Relaxed structures from a DFT study of the reaction Al(CH3)3* → Al(CH3)2* + CH3* on Al-terminated RuAl(100) precovered with 6.5 CH3 per nm²

They can include metastable forms and reference structures, such as a clean host or a free molecule. Learned potentials proposed many of the starting structures, and made any amorphous part.

A slab (Al48C7H21Ru36), relaxed in rev-vdW-DF2 with the first 48 atoms held:
112
Lattice="10.7907 0 0 -4.1503 9.9606 0 0 0 27.5" pbc="T T F"
Al 0 0 6
Al 4.15 0.83 6
Al 8.3 1.66 6
Al 1.66 2.49 6
Al 5.81 3.32 6
Al -0.83 4.15 6
Al 3.32 4.98 6
Al 7.471 5.81 6
Al 0.83 6.64 6
Al 4.98 7.471 6
Al -1.66 8.3 6
Al 2.49 9.131 6
Ru 2.075 0.415 7.496
Ru 6.225 1.245 7.496
Ru -0.415 2.075 7.496
Ru 3.735 2.905 7.496
Ru 7.886 3.735 7.496
Ru 1.245 4.565 7.496
Ru 5.395 5.395 7.496
Ru -1.245 6.225 7.496
Ru 2.905 7.056 7.496
Ru 7.055 7.886 7.496
Ru 0.415 8.716 7.496
Ru 4.565 9.546 7.496
Al 0 0 8.993
Al 4.15 0.83 8.993
Al 8.3 1.66 8.993
Al 1.66 2.49 8.993
Al 5.81 3.32 8.993
Al -0.83 4.15 8.993
Al 3.32 4.98 8.993
Al 7.471 5.81 8.993
Al 0.83 6.64 8.993
Al 4.98 7.471 8.993
Al -1.66 8.3 8.993
Al 2.49 9.131 8.993
Ru 2.075 0.415 10.489
Ru 6.225 1.245 10.489
Ru -0.415 2.075 10.489
Ru 3.735 2.905 10.489
Ru 7.886 3.735 10.489
Ru 1.245 4.565 10.489
Ru 5.395 5.395 10.489
Ru -1.245 6.225 10.489
Ru 2.905 7.056 10.489
Ru 7.055 7.886 10.489
Ru 0.415 8.716 10.489
Ru 4.565 9.546 10.489
Al 4.14 0.845 11.994
Al 8.285 1.667 11.989
Al 1.643 2.465 11.979
Al 5.813 3.298 11.966
Al -0.815 4.146 11.97
Al 3.321 4.983 11.975
Al 7.458 5.822 11.987
Al 0.813 6.655 11.974
Al 4.999 7.498 11.981
Al -1.64 8.299 11.993
Al 2.503 9.118 11.989
Al 6.644 9.949 12.006
Ru 6.228 1.17 13.542
Ru -0.457 2.026 13.537
Ru 3.72 2.918 13.49
Ru 7.893 3.754 13.482
Ru 1.277 4.57 13.503
Ru 5.382 5.394 13.486
Ru -1.298 6.23 13.524
Ru 2.91 7.045 13.492
Ru 7.118 7.892 13.548
Ru 0.433 8.79 13.532
Ru 4.553 9.611 13.547
Ru 2.087 0.357 13.552
Al 1.641 2.456 14.743
Al 5.815 3.291 14.708
Al -0.811 4.148 14.748
Al 0.806 6.668 14.721
Al 5.003 7.502 14.721
Al 4.137 0.904 15.094
Al 8.245 1.724 15.098
Al 3.339 4.992 15.067
Al 7.408 5.788 15.075
Al -1.584 8.28 15.107
Al 2.521 9.064 15.102
Al 6.645 9.931 15.104
C 4.134 1.235 17.069
C 8.143 2.072 17.067
C 3.292 5.027 17.063
C 7.128 5.619 17.051
C -1.235 8.07 17.067
C 2.651 8.767 17.077
C 6.631 9.868 17.099
H -0.147 7.994 17.241
H 4.873 2.011 17.34
H 7.323 2.771 17.302
H 6.304 4.917 17.267
H 3.15 1.6 17.413
H 9.072 2.546 17.432
H 2.26 5.152 17.434
H 2.118 7.851 17.385
H 3.704 8.629 17.38
H 9.78 0.1 17.506
H 0.671 0.654 17.544
H 3.68 4.096 17.507
H 3.884 5.857 17.482
H 6.846 6.581 17.512
H -1.696 7.158 17.467
H 6.955 8.883 17.468
H 8.015 5.246 17.59
H 4.373 0.344 17.665
H 7.978 1.172 17.674
H -1.589 8.917 17.672
H 2.249 9.597 17.676
